Relaxed crystal structures

Ba2Ni3F12 (R-3), relaxed in r2SCAN+U:
{"group": "R-3", "cell": {"a": 5.278, "c": 29.84}, "sites": [["Ba", "6c", 0, 0, 0.4048], ["Ni", "3a", 0, 0, 0], ["Ni", "6c", 0, 0, 0.1666], ["F", "18f", 0.317, 0.1586, 0.0342], ["F", "18f", 0.3642, -0.0006, 0.463]]}

Ba2Ni3F15 (P1), relaxed in r2SCAN+U:
{"group": "P1", "cell": {"a": 4.792, "b": 5.245, "c": 11.746, "alpha": 92.69, "beta": 95.62, "gamma": 116.22}, "sites": [["Ba", "1a", 0, 0, 0], ["Ba", "1a", 0.4921, 0.6886, 0.5858], ["Ni", "1a", 0.0083, 0.0413, 0.3778], ["Ni", "1a", 0.2712, 0.6489, 0.2098], ["Ni", "1a", 0.758, 0.3503, 0.7829], ["F", "1a", 0.0141, 0.7642, 0.4582], ["F", "1a", 0.0658, 0.532, 0.8955], ["F", "1a", 0.0785, 0.8849, 0.2482], ["F", "1a", 0.4077, 0.2492, 0.4199], ["F", "1a", 0.4247, 0.4222, 0.1627], ["F", "1a", 0.4546, 0.1721, 0.6649], ["F", "1a", 0.4922, 0.9188, 0.1071], ["F", "1a", 0.5362, 0.1182, 0.8805], ["F", "1a", 0.5797, 0.8167, 0.3413], ["F", "1a", 0.5961, 0.5865, 0.8147], ["F", "1a", 0.9196, 0.1139, 0.7527], ["F", "1a", 0.9322, 0.1873, 0.502], ["F", "1a", 0.9519, 0.481, 0.0985], ["F", "1a", 0.9771, 0.5871, 0.6848], ["F", "1a", 0.9951, 0.3238, 0.3023]]}

Ba2Ni3F12 (P-1), relaxed in r2SCAN+U:
{"group": "P-1", "cell": {"a": 5.228, "b": 5.245, "c": 10.289, "alpha": 77.39, "beta": 76.32, "gamma": 61.19}, "sites": [["Ba", "2i", 0.4162, 0.4169, 0.7869], ["Ni", "1a", 0, 0, 0], ["Ni", "2i", 0.1675, 0.1689, 0.5006], ["F", "2i", 0.0866, 0.082, 0.1371], ["F", "2i", 0.0875, 0.4733, 0.6157], ["F", "2i", 0.1119, 0.6322, 0.0768], ["F", "2i", 0.1841, 0.8815, 0.3952], ["F", "2i", 0.3675, 0.8957, 0.9156], ["F", "2i", 0.4583, 0.8412, 0.6139]]}

BaNi2F7 (R-3m), relaxed in r2SCAN+U:
{"group": "R-3m", "cell": {"a": 5.839, "c": 28.026}, "sites": [["Ba", "6c", 0, 0, 0.3945], ["Ni", "3a", 0, 0, 0], ["Ni", "9d", 0.5, 0, 0.5], ["F", "18h", 0.2952, 0.1476, 0.0348], ["F", "18h", 0.3468, 0.1734, 0.4609], ["F", "6c", 0, 0, 0.2066]]}
